Relaxed surfaces of Sn3WO6 (P-1)

Miller indices refer to the conventional cell with roughly a = 7.7 Å, b = 8.1 Å, c = 7.6 Å, alpha = 69.8°, beta = 118.0°, gamma = 121.7°. A slab's termination, or an adsorbate's site, needn't be the most stable one. Unless it was free, the lattice is the bulk crystal's, which may come from another functional.

A (001) slab (24 O, 12 Sn and 4 W atoms), relaxed in r2SCAN:
40
Lattice="7.5467 0 0 3.2959 6.9031 0 0 0 26.9592" pbc="T T F"
O 3.851 3.99 7.396
Sn 7.944 4.468 8.683
O 5.982 5.234 8.744
Sn 2.837 0.428 8.835
Sn 6.617 0.697 8.783
W 4.362 4.086 9.018
O 5.666 2.715 9.243
O 8.136 6.601 9.48
O 3.591 5.751 9.661
O 3.032 3.056 9.825
O 7.742 3.851 10.662
O 7.125 1.188 10.802
O 2.54 0.372 11.002
O 5.12 4.252 11.309
W 6.364 2.872 11.426
Sn 4.04 6.253 11.687
O 4.75 1.732 11.756
Sn 2.775 2.505 11.825
Sn 7.813 6.561 11.772
O 6.88 2.943 13.103
O 3.115 0.502 13.856
Sn 7.221 0.941 15.135
O 5.246 1.713 15.203
Sn 5.478 3.788 15.187
Sn 9.252 4.096 15.272
W 3.632 0.573 15.533
O 8.172 6.096 15.65
O 7.456 3.073 15.958
O 2.871 2.258 16.157
O 5.55 6.498 16.297
O 6.964 0.39 17.135
O 9.701 4.597 17.298
O 5.155 3.747 17.479
O 4.33 0.73 17.716
W 8.93 6.262 17.941
Sn 7.158 3.017 18.124
Sn 3.379 2.748 18.176
O 7.31 5.115 18.215
Sn 5.347 5.881 18.276
O 9.441 6.359 19.564

A (010) slab (24 O, 12 Sn and 4 W atoms), relaxed in r2SCAN:
40
Lattice="7.4003 0 0 -3.7977 6.7481 0 0 0 26.499" pbc="T T F"
Sn 2.308 2.838 7.447
O 0.753 4.256 7.492
Sn -3 6.229 7.776
O 2.312 6.5 7.944
O 1.046 1.555 8.628
O -0.358 6.685 8.646
W 0.981 5.569 8.799
Sn -0.948 2.507 9.104
O 2.865 3.985 9.124
O -2.94 5.897 9.83
O -0.006 4.183 9.914
O 1.736 5.946 10.509
Sn 1.791 0.858 10.629
W 3.45 4.491 10.871
O -0.21 1.765 11.115
O 4.826 3.438 11.117
O 2.153 3.493 11.706
Sn 0.066 3.84 11.974
Sn 5.886 0.511 12.288
O 3.63 5.746 12.306
O -0.027 1.002 14.193
Sn -2.284 6.238 14.211
Sn 3.537 2.908 14.525
O 1.45 3.256 14.793
O -1.224 3.31 15.382
O 3.812 4.984 15.384
W 0.153 2.257 15.628
Sn 1.812 5.89 15.87
O 1.866 0.802 15.99
O 3.609 2.565 16.585
O 6.543 0.852 16.669
O 0.738 2.763 17.375
Sn 4.551 4.241 17.395
W 2.621 1.179 17.7
O 3.961 0.063 17.853
O 2.557 5.194 17.871
O 1.29 0.249 18.555
Sn 6.603 0.519 18.723
O 2.85 2.492 19.007
Sn 1.295 3.91 19.052

A (01-1) slab (36 O, 18 Sn and 6 W atoms), relaxed in r2SCAN:
60
Lattice="7.6496 0 0 0.2337 9.944 0 0 0 28.8928" pbc="T T F"
Sn 0.405 1.685 7.571
Sn 4.338 2.096 7.694
O 6.333 2.192 8.748
O 1.725 2.785 8.778
O 2.119 5.641 8.896
O 0.906 0.252 8.984
O 4.138 3.686 9.004
O 3.633 0.757 9.098
Sn 6.097 4.233 9.636
W 2.395 4.251 9.843
W 2.173 0.854 10.229
Sn 6.207 0.865 10.678
O 0.856 4.276 10.888
O 0.485 1.446 11.187
O 2.868 2.342 11.152
O 3.532 4.901 11.248
O 2.737 9.442 11.286
O 5.919 3.007 11.415
Sn 4.623 6.939 11.798
Sn 0.991 7.357 11.968
Sn 0.286 3.061 12.51
Sn 4.181 3.401 12.662
O 2.96 7.339 13.108
O 5.294 5.436 13.202
O 6.174 0.852 13.319
O 6.002 7.969 13.314
O 0.776 8.878 13.416
O 0.304 6.001 13.455
Sn 2.745 9.409 13.915
W 6.711 9.391 14.328
W 6.483 6.093 14.565
Sn 2.8 6.075 14.978
O 5.24 9.482 15.437
O 4.768 6.605 15.477
O 6.786 4.688 15.574
O 7.192 7.515 15.578
O 0.017 0.104 15.691
O 2.585 8.144 15.784
Sn 1.13 2.138 16.231
Sn 5.025 2.478 16.383
Sn 4.553 8.127 16.924
Sn 0.922 8.545 17.095
O 7.042 2.532 17.477
O 1.779 0.638 17.645
O 2.807 6.042 17.607
O 2.443 3.197 17.741
O 4.826 4.093 17.706
O 4.455 1.263 18.004
Sn 6.753 4.674 18.215
W 3.137 4.686 18.664
W 2.915 1.289 19.05
Sn 6.863 1.306 19.257
O 1.678 4.782 19.794
O 1.173 1.853 19.888
O 4.405 5.287 19.909
O 3.425 9.842 19.997
O 3.586 2.754 20.115
O 6.628 3.347 20.144
Sn 0.973 3.444 21.199
Sn 4.906 3.854 21.322

A (021) slab (48 O, 24 Sn and 8 W atoms), relaxed in r2SCAN:
80
Lattice="7.6496 0 0 -2.5724 14.0385 0 0 0 29.3872" pbc="T T F"
O -0.579 13.559 7.309
O 3.835 1.83 7.497
O 1.098 2.05 7.92
Sn 5.68 0.711 8.024
W 2.379 0.811 8.346
Sn 4.161 3.7 8.517
Sn 0.219 3.713 8.858
O 5.93 2.595 9.126
O 4.087 -0.001 9.16
O 2.98 2.728 9.942
O 1.655 0.375 10.019
O 6.011 4.948 10.599
O 0.001 7.333 10.632
O 0.483 2.775 10.706
O 6.301 0.218 10.799
Sn 1.851 13.228 11.044
O 4.926 7.407 11.177
Sn 6.175 2.314 11.372
Sn -2.21 13.21 11.41
W 2.171 2.033 11.511
W 6.366 6.356 11.578
Sn 0.485 9.148 11.57
Sn 2.317 5.991 11.716
O 3.616 0.951 11.882
Sn 4.153 9.225 11.967
O 0.407 5.597 12.444
O 2.225 8.147 12.363
O 0.954 0.913 12.495
O 2.426 3.337 12.647
O -0.757 8.262 13.019
O 5.679 5.943 13.307
O 2.771 10.683 13.677
O 4.325 13.095 13.67
O 4.454 8.405 13.857
O 2.626 5.895 13.968
O 1.619 13.081 14.271
Sn 0.66 4.813 14.363
Sn 2.523 8.02 14.591
Sn 7.47 0.897 14.671
Sn 4.344 4.823 14.716
W 6.152 7.689 14.685
W 3.089 12.069 14.702
Sn -0.931 11.738 14.796
Sn 3.504 0.907 15.024
O -0.027 6.677 15.116
O -1.034 13.863 15.419
O 4.788 11.353 15.53
O 4.916 6.663 15.717
O -1.179 9.075 15.71
O 3.563 13.815 16.08
O 2.349 11.496 16.368
O 1.739 2.383 16.74
O 3.757 0.123 16.944
O 3.211 4.806 16.892
O -0.633 11.611 17.024
Sn 5.089 10.533 17.421
O 0.548 4.769 17.505
Sn -0.725 13.767 17.672
Sn 1.107 10.61 17.818
W 2.875 13.402 17.809
W 1.994 3.686 17.876
Sn 5.639 3.405 18.015
Sn 3.802 6.548 17.977
O 4.315 12.351 18.211
Sn -0.259 6.53 18.343
O 5.513 5.501 18.588
O 3.681 2.945 18.681
O 5.803 0.771 18.789
O 1.59 12.425 18.755
O 1.184 2.991 19.445
O 2.509 5.344 19.368
O 0.077 5.72 20.227
O 5.884 3.124 20.262
Sn 3.945 2.007 20.529
Sn 0.003 2.02 20.87
W 1.786 4.909 21.041
Sn 6.133 5.008 21.363
O 3.066 3.669 21.468
O 0.329 3.89 21.89
O 2.171 6.199 22.078
